Relaxed structures from a DFT study of a regular Ga atom (as a self-trapping site) near the interface of amorphous HfO2 on amorphous InGaZnO4

They can include metastable forms and reference structures, such as a clean host or a free molecule. Learned potentials proposed many of the starting structures, and made any amorphous part.

A periodic cell (Ga20Hf40In20O160Zn20, charge -1, net moment 1 μB), relaxed in r2SCAN:
260
Lattice="11 0 0 0 11 0 0 0 26.3517" pbc="T T T"
O 7.88 1.051 0.046
O 6.059 8.394 0.099
In 1.728 9.311 0.238
O 4.379 5.707 0.425
O 5.18 0.084 0.454
Ga 0.865 4.34 0.714
O 3.445 8.264 0.662
In 9.538 2.163 0.9
O 10.365 5.59 0.87
Zn 5.237 2.026 1
O 0.219 7.955 1.116
O 7.622 9.79 1.525
Zn 6.977 7.502 1.601
O 7.18 5.431 1.694
In 4.843 9.572 1.821
O 0.742 10.296 1.837
In 1.877 1.045 1.912
In 9.694 9.57 1.861
O 0.737 2.841 1.972
O 1.841 5.369 1.977
Zn 7.273 0.607 2.074
O 3.655 2.157 2.188
Ga 8.996 5.52 2.233
In 3.649 6.595 2.21
O 6.635 2.432 2.337
O 8.792 7.47 2.289
Ga 0.664 6.777 2.48
O 9.266 0.847 2.636
O 9.224 3.667 2.642
O 5.362 7.758 2.787
O 3.198 10.448 2.824
Zn 2.959 3.776 2.908
Zn 6.206 4.212 2.935
O 1.998 7.836 3.125
O 5.841 10.87 3.391
O 4.507 4.895 3.451
O 10.459 5.941 3.632
Ga 1.61 9.621 3.583
Zn 4.222 0.94 3.717
In 0.102 3.85 3.793
Zn 8.153 2.46 3.861
O 10.345 9.298 3.922
O 1.222 0.624 4.087
O 7.665 6.007 4.52
In 9.126 7.616 4.52
In 10.19 0.384 4.602
O 1.993 4.01 4.582
In 5.784 7.21 4.77
Ga 6.83 10.401 4.845
O 6.759 3.302 5.003
O 3.666 6.818 4.962
O 7.298 8.676 4.978
O 8.161 0.707 5.217
O 10.19 2.643 5.197
O 3.728 1.742 5.387
O 2.063 9.44 5.44
In 3.658 4.799 5.566
Ga 7.269 4.83 5.885
In 2.014 0.638 6.097
Zn 5.412 2.194 6.068
Ga 2.995 8.015 6.137
O 5.964 0.108 6.328
O 5.646 5.62 6.328
O 9.922 7.539 6.475
O 10.959 10.761 6.504
O 4.76 8.48 6.713
Zn 0.389 8.821 6.785
Ga 10.628 3.075 6.945
Ga 7.731 1 7.083
O 0.078 4.79 7.421
O 8.341 4.912 7.386
O 1.824 7.458 7.426
Ga 4.873 10.154 7.474
O 0.991 1.943 7.619
O 3.275 4.503 7.597
Ga 9.763 6.119 7.587
O 6.456 2.273 7.696
Zn 5.559 6.975 7.739
O 3.136 10.736 7.714
O 9.184 2.188 7.768
Zn 1.742 5.627 8.098
O 8.454 10.61 8.059
In 10.389 0.419 8.456
O 7.203 7.281 8.697
O 0.586 9.559 8.85
In 7.789 3.493 8.921
O 5.739 10.42 9.053
Zn 2.019 2.288 9.175
Ga 4.195 4.54 9.274
O 4.507 6.454 9.269
O 10.265 6.686 9.333
In 7.564 9.207 9.267
Ga 2.372 10.007 9.26
Zn 5.492 1.399 9.434
O 3.929 2.676 9.564
O 6.085 4.486 10.028
O 3.637 8.912 10.009
O 2.401 5.398 10.127
Ga 10.898 8.344 10.079
O 2.154 0.472 10.304
O 7.16 1.982 10.274
O 10.067 0.95 10.434
Ga 3.151 7.146 10.547
O 9.033 3.976 10.574
In 6.331 6.6 10.56
O 9.274 9.038 10.62
Ga 9.638 5.699 10.78
O 1.333 2.756 10.966
O 1.392 7.905 11.085
O 6.486 8.776 11.107
Ga 4.917 9.848 11.103
In 8.258 0.623 11.344
O 5.078 0.673 11.326
Zn 0.633 0.616 11.56
In 3.394 1.83 11.582
Ga 1.706 4.411 11.648
O 8.185 6.427 11.631
Zn 6.73 3.326 11.705
O 0.001 5.219 11.918
O 4.544 6.75 11.895
O 3.497 3.911 12.153
In 9.847 3.209 12.419
In 8.573 8.436 12.559
O 0.298 9.961 12.579
O 4.221 9.414 12.784
O 7.911 2.152 12.887
Ga 4.462 5.224 12.89
Ga 1.055 8.329 12.968
O 8.098 10.498 13.05
O 10.777 1.562 13.217
O 6.184 4.518 13.156
O 2.66 1.017 13.346
O 10.39 7.487 13.374
O 2.01 6.694 13.457
Zn 5.505 8.231 13.465
O 1.192 3.922 13.601
Zn 7.765 5.777 13.698
O 7.205 7.608 13.848
Zn 10.243 10.72 13.938
O 9.39 4.584 13.982
Hf 0.22 5.718 14.123
Zn 3.28 10.316 14.158
Hf 1.43 2.124 14.46
Hf 7.428 0.968 14.627
O 4.255 5.511 14.723
O 1.849 8.855 14.75
O 5.659 2.255 15.068
Hf 2.985 7.129 15.27
O 4.707 8.208 15.315
Hf 5.673 4.234 15.394
O 8.973 10.88 15.408
O 0.679 0.319 15.53
O 8.438 2.356 15.719
O 7.346 5.2 15.675
O 6.094 10.829 15.723
O 2.883 2.616 15.85
O 1.646 5.648 15.836
O 0.099 2.799 15.935
O 10.196 6.014 15.91
O 3.364 10.723 16.066
Hf 9.191 4.265 16.189
Hf 4.523 1.265 16.52
Hf 10.014 1.157 16.576
Hf 1.307 9.735 16.71
Hf 5.832 9.039 16.762
O 7.513 8.056 16.919
O 2.4 7.849 17.142
O 10.801 8.261 17.128
O 5.383 4.271 17.332
Hf 0.596 6.412 17.444
Hf 1.764 3.354 17.473
O 10.883 4.34 17.654
O 10.477 10.602 17.83
O 5.087 7.4 17.903
O 5.848 1.465 18.036
O 8.307 4.613 17.958
Hf 6.743 6.103 18.138
Hf 9.037 8.757 18.131
O 9.329 1.982 18.302
O 3.468 2.279 18.266
O 2.251 10.263 18.349
O 5.103 9.914 18.522
O 1.024 1.976 18.649
O 2.112 5.144 18.555
O 7.957 10.404 18.562
Hf 3.542 8.496 19.005
Hf 5.215 3.213 19.149
O 8.114 7.181 19.188
Hf 9.822 3.783 19.301
O 10.585 6.128 19.317
Hf 9.661 0.424 19.642
Hf 6.305 0.245 19.745
Hf 2.553 0.841 19.677
O 5.837 5.29 19.69
O 1.66 7.772 19.687
O 9.973 8.924 19.973
O 6.841 2.501 20.16
O 4.555 1.267 20.37
Hf 1.383 5.766 20.373
O 8.628 4.781 20.536
O 0.506 0.167 20.606
O 4.26 7.59 20.649
O 2.992 9.922 20.611
O 0.423 4.032 20.718
O 9.682 2.208 20.766
O 4.159 3.826 20.784
O 8.102 0.17 20.924
Hf 9.256 6.693 20.906
Hf 0.789 9.121 21.037
O 2.265 1.994 21.378
O 5.98 9.916 21.439
Hf 4.673 5.716 21.584
Hf 7.537 3.533 21.734
O 0.159 7.02 21.75
Hf 0.376 2.239 21.872
O 7.899 7.824 21.852
O 2.548 5.93 21.983
Hf 4.178 9.219 22.249
Hf 4.121 2.328 22.316
O 6.513 5.197 22.276
Hf 7.897 9.774 22.392
O 2.076 8.685 22.599
O 10.07 9.546 22.562
O 4.024 0.219 22.833
O 6.156 2.416 22.867
O 8.957 5.639 22.856
O 5.087 7.377 23.081
O 4.149 4.284 23.205
O 8.707 2.893 23.262
O 0.603 0.81 23.443
O 0.401 3.397 23.514
Hf 1.526 6.96 23.452
Hf 7.248 6.718 23.556
O 8.512 0.109 24.004
O 7.251 8.757 24.11
O 3.255 2.115 24.286
Hf 9.68 4.423 24.352
Hf 10.394 10.412 24.372
O 3.963 9.259 24.5
O 6.116 0.304 24.557
Hf 7.302 1.994 24.581
O 0.091 6.019 24.599
O 2.951 6.334 24.694
Hf 4.117 0.236 24.864
O 5.892 5.831 24.878
O 0.609 8.623 24.881
Hf 1.194 2.057 24.998
Hf 3.994 4.343 25.173
O 8.485 6.346 25.252
Hf 4.582 7.412 25.315
O 8.223 3.611 25.61
O 5.56 3.056 25.719
Hf 7.264 10.022 25.786
O 10.786 0.801 25.909
O 10.735 3.336 25.914
Hf 10.149 7.271 25.87
O 9.296 9.248 25.901
O 2.25 3.688 25.999
O 2.374 0.382 26.1
Zn 6.835 4.826 26.255

A periodic cell (Ga20Hf40In20O160Zn20, charge -1, net moment 1 μB), relaxed in HSE06:
260
Lattice="11 0 0 0 11 0 0 0 26.3517" pbc="T T T"
O 7.912 1.084 0.047
O 6.062 8.415 0.102
In 1.721 9.321 0.246
O 4.357 5.733 0.417
O 5.189 0.093 0.47
Ga 0.847 4.329 0.712
O 3.437 8.286 0.654
In 9.591 2.112 0.929
O 10.371 5.596 0.854
Zn 5.23 2.034 1.015
O 0.201 7.962 1.119
O 7.665 9.802 1.503
Zn 6.966 7.476 1.587
O 7.183 5.413 1.681
In 4.845 9.57 1.811
O 0.741 10.29 1.847
In 1.882 1.033 1.923
In 9.7 9.533 1.874
O 0.734 2.822 1.968
O 1.834 5.362 1.967
Zn 7.277 0.605 2.069
O 3.638 2.149 2.203
Ga 9 5.508 2.21
In 3.639 6.601 2.196
O 8.776 7.451 2.294
O 6.613 2.418 2.374
Ga 0.657 6.767 2.467
O 9.236 3.663 2.628
O 9.264 0.857 2.665
O 5.35 7.753 2.772
O 3.204 10.438 2.813
Zn 2.962 3.782 2.906
Zn 6.213 4.213 2.953
O 1.993 7.826 3.104
O 4.503 4.908 3.445
O 5.853 10.841 3.389
O 10.458 5.928 3.615
Ga 1.634 9.613 3.575
Zn 4.236 0.924 3.713
In 0.101 3.845 3.79
Zn 8.166 2.454 3.863
O 10.304 9.28 3.923
O 1.218 0.595 4.092
O 7.651 5.992 4.523
In 9.105 7.594 4.517
In 10.191 0.357 4.605
O 1.989 4.018 4.576
In 5.779 7.193 4.747
Ga 6.834 10.382 4.848
O 6.771 3.293 5.019
O 3.671 6.833 4.957
O 7.28 8.651 4.971
O 8.17 0.673 5.232
O 10.202 2.634 5.189
O 3.734 1.69 5.397
O 2.06 9.427 5.426
In 3.638 4.83 5.554
Ga 7.257 4.827 5.896
In 2.014 0.613 6.093
Zn 5.42 2.177 6.07
Ga 2.998 8.02 6.139
O 5.972 0.088 6.33
O 5.638 5.629 6.312
O 9.912 7.499 6.461
O 10.958 10.737 6.502
O 4.747 8.479 6.723
Zn 0.376 8.79 6.772
Ga 10.63 3.047 6.941
Ga 7.732 0.977 7.088
O 0.068 4.761 7.425
O 8.323 4.899 7.401
O 1.813 7.436 7.397
Ga 4.87 10.15 7.474
O 0.991 1.917 7.606
O 3.286 4.513 7.58
Ga 9.759 6.09 7.586
O 6.466 2.248 7.704
Zn 5.547 6.973 7.737
O 3.126 10.707 7.708
O 9.188 2.17 7.769
Zn 1.737 5.611 8.089
O 8.448 10.594 8.073
In 10.383 0.388 8.443
O 7.177 7.294 8.709
In 7.791 3.466 8.926
O 0.583 9.535 8.85
O 5.733 10.409 9.05
Zn 2.024 2.263 9.165
Ga 4.195 4.538 9.265
O 4.5 6.445 9.273
O 10.243 6.659 9.336
In 7.551 9.204 9.281
Ga 2.364 9.996 9.259
Zn 5.493 1.39 9.446
O 3.927 2.683 9.56
O 6.089 4.488 10.018
O 3.618 8.906 10.027
O 2.395 5.394 10.125
Ga 10.89 8.318 10.069
O 2.151 0.467 10.29
O 7.16 1.973 10.288
O 10.069 0.911 10.411
O 8.999 3.96 10.614
In 6.319 6.601 10.554
Ga 3.147 7.136 10.552
O 9.269 9.007 10.614
Ga 9.614 5.684 10.789
O 1.347 2.747 10.957
O 1.38 7.891 11.081
O 6.473 8.775 11.105
Ga 4.904 9.842 11.109
O 5.041 0.667 11.313
In 8.286 0.658 11.361
Zn 0.631 0.619 11.55
In 3.382 1.838 11.571
Ga 1.696 4.402 11.637
O 8.165 6.424 11.628
Zn 6.755 3.357 11.699
O 10.989 5.205 11.914
O 4.538 6.736 11.89
O 3.48 3.91 12.164
In 9.841 3.231 12.464
In 8.571 8.441 12.544
O 0.31 9.966 12.582
O 4.23 9.42 12.795
O 7.916 2.163 12.899
Ga 4.453 5.22 12.893
Ga 1.044 8.329 12.959
O 8.111 10.508 13.035
O 10.776 1.578 13.21
O 6.173 4.523 13.167
O 2.655 1.035 13.337
O 10.383 7.49 13.362
O 2.001 6.709 13.46
Zn 5.516 8.251 13.485
O 1.175 3.928 13.603
Zn 7.75 5.796 13.707
O 7.222 7.634 13.844
Zn 10.254 10.733 13.937
O 9.387 4.605 13.993
Hf 0.223 5.729 14.122
Zn 3.263 10.33 14.149
Hf 1.431 2.13 14.462
Hf 7.43 0.977 14.635
O 4.252 5.52 14.723
O 1.845 8.861 14.754
O 5.663 2.266 15.093
Hf 2.983 7.146 15.27
O 4.714 8.209 15.33
Hf 5.668 4.245 15.403
O 8.97 10.896 15.402
O 0.675 0.325 15.523
O 8.449 2.365 15.717
O 7.344 5.2 15.673
O 6.093 10.838 15.728
O 1.647 5.671 15.83
O 2.881 2.619 15.854
O 0.111 2.8 15.945
O 10.203 6.017 15.91
O 3.356 10.739 16.061
Hf 9.186 4.279 16.191
Hf 4.524 1.267 16.532
Hf 10.015 1.163 16.573
Hf 1.316 9.743 16.712
Hf 5.84 9.043 16.774
O 7.516 8.053 16.938
O 2.404 7.862 17.143
O 10.808 8.265 17.133
O 5.394 4.294 17.343
Hf 0.597 6.415 17.44
Hf 1.764 3.355 17.478
O 10.882 4.345 17.656
O 10.485 10.607 17.815
O 5.099 7.417 17.919
O 5.852 1.477 18.047
O 8.31 4.622 17.958
Hf 9.045 8.759 18.136
Hf 6.746 6.111 18.158
O 9.336 1.973 18.299
O 3.475 2.288 18.265
O 2.26 10.269 18.353
O 5.106 9.928 18.517
O 2.101 5.153 18.552
O 7.961 10.403 18.56
O 1.037 1.987 18.66
Hf 3.545 8.51 19.015
Hf 5.221 3.219 19.157
O 8.128 7.19 19.203
Hf 9.828 3.764 19.297
O 10.59 6.148 19.318
Hf 9.678 0.405 19.643
Hf 6.315 0.256 19.746
Hf 2.56 0.847 19.684
O 5.84 5.298 19.703
O 1.669 7.78 19.693
O 9.985 8.99 19.964
O 6.841 2.514 20.178
O 4.56 1.277 20.372
Hf 1.375 5.775 20.368
O 8.635 4.767 20.526
O 0.533 0.174 20.609
O 3.003 9.93 20.614
O 9.717 2.188 20.744
O 0.415 4.042 20.72
O 4.261 7.6 20.658
O 4.174 3.832 20.794
O 8.108 0.172 20.918
Hf 9.255 6.671 20.91
Hf 0.798 9.13 21.036
O 2.276 2.005 21.384
O 5.993 9.922 21.437
Hf 4.666 5.726 21.594
Hf 7.527 3.562 21.747
O 0.157 7.031 21.742
Hf 0.385 2.241 21.872
O 7.927 7.826 21.865
O 2.541 5.934 21.977
Hf 4.128 2.335 22.323
O 6.504 5.221 22.283
Hf 4.19 9.23 22.252
Hf 7.908 9.776 22.386
O 2.081 8.691 22.597
O 10.079 9.557 22.565
O 4.045 0.232 22.842
O 8.939 5.617 22.842
O 6.165 2.44 22.887
O 5.088 7.391 23.083
O 8.733 2.878 23.224
O 4.143 4.289 23.21
O 0.603 0.819 23.447
Hf 1.531 6.968 23.443
O 0.407 3.393 23.521
Hf 7.244 6.732 23.562
O 8.516 0.114 24.005
O 7.244 8.778 24.101
O 3.253 2.115 24.294
Hf 9.684 4.421 24.332
Hf 10.402 10.412 24.371
O 3.976 9.275 24.493
O 6.125 0.328 24.582
Hf 7.337 1.994 24.563
O 0.092 6.025 24.577
O 2.953 6.352 24.685
Hf 4.127 0.244 24.873
O 5.889 5.861 24.887
O 0.623 8.632 24.888
Hf 1.196 2.059 24.998
Hf 3.975 4.364 25.173
O 8.498 6.384 25.228
Hf 4.58 7.431 25.316
O 8.185 3.654 25.521
O 5.528 3.095 25.757
Hf 7.282 10.034 25.782
O 10.808 0.787 25.913
O 10.706 3.32 25.921
Hf 10.159 7.277 25.852
O 9.307 9.247 25.876
O 2.227 3.701 25.986
O 2.383 0.377 26.112
Zn 6.795 4.797 26.252
